Relaxed structures: In0.3125Ga0.6875As/Al0.25Ga0.75As on GaAs(001)

Each layer is strained to the substrate's lattice, and an alloy is one quasirandom cell.

A superlattice of the two layers (Al7As48Ga32In9), relaxed in r2SCAN:
96
Lattice="7.9917 0 0 0 7.9917 0 0 0 34.736" pbc="T T T"
In 0.029 4.01 0.801
Ga 3.966 4.017 0.81
In 0.034 7.976 0.795
In 3.964 7.981 0.805
As 5.903 4.082 2.27
As 2.084 3.993 2.391
As 5.999 7.904 2.362
As 1.996 0.009 2.484
In 5.983 2.021 3.824
Ga 2.01 5.978 3.837
Ga 5.979 5.972 3.789
Ga 2.015 2.019 3.861
As 4.02 5.989 5.238
As 7.966 5.974 5.221
As 0.082 2.008 5.344
As 3.917 2 5.364
Ga 4.002 4.032 6.696
Ga 7.985 4.028 6.697
Ga 4.002 7.953 6.692
Ga 7.984 7.952 6.694
As 5.977 0 8.142
As 5.99 3.998 8.124
As 2 4.096 8.057
As 2.01 7.89 8.074
In 2.02 2.009 9.571
Ga 5.972 2.014 9.569
Ga 2.016 5.98 9.551
Ga 5.977 5.982 9.558
As 0.014 5.993 10.907
As 7.894 1.991 11.03
As 3.982 5.914 10.996
As 4.091 2.093 11.122
In 0.011 4.035 12.587
Ga 3.998 4.045 12.579
In 0.012 7.945 12.596
In 3.994 7.958 12.592
As 2.098 4.001 14.139
As 5.902 4.118 14.08
As 2.005 0.006 14.247
As 5.997 7.872 14.192
Ga 2.026 2.029 15.61
In 5.983 2.029 15.594
Ga 2.021 5.973 15.607
Ga 5.976 5.964 15.646
As 0.012 5.969 17.023
As 0.097 2.018 17.093
As 3.914 2.005 17.133
As 3.988 5.985 17.066
Al 0.024 7.976 18.446
Ga 0.023 4.01 18.487
Ga 3.976 4.01 18.506
Ga 3.979 7.976 18.491
As 1.995 4.012 19.929
As 5.999 3.996 19.881
As 1.986 7.972 19.904
As 6.008 7.99 19.861
Al 1.997 1.991 21.295
Ga 5.996 1.993 21.291
Al 1.997 5.998 21.328
Ga 5.997 5.997 21.292
As 0 1.995 22.704
As 3.997 1.995 22.701
As 4.005 5.995 22.711
As 7.984 5.995 22.714
Ga 4.002 0 24.118
Ga 7.985 0 24.118
Ga 4.003 3.994 24.117
Ga 7.986 3.994 24.116
As 1.996 0.002 25.521
As 5.995 0.001 25.526
As 1.997 3.993 25.523
As 5.996 3.993 25.529
Al 1.991 1.996 26.931
Ga 5.996 1.995 26.931
Ga 1.994 5.995 26.927
Ga 5.997 5.995 26.929
As 3.996 1.993 28.324
As 7.987 1.985 28.346
As 3.998 5.997 28.329
As 7.989 6.005 28.35
Ga 4.001 0.002 29.741
Ga 4 3.992 29.724
Ga 7.985 3.994 29.738
Al 7.986 0.003 29.782
As 2.004 3.987 31.125
As 5.985 3.995 31.147
As 2.02 0.009 31.166
As 5.968 0.001 31.186
Al 2.017 5.975 32.528
Al 2.02 2.018 32.565
Ga 5.962 2.017 32.587
Ga 5.962 5.975 32.581
As 0.006 1.999 33.919
As 0.02 5.99 33.888
As 3.98 2.096 34.029
As 3.96 5.903 33.996
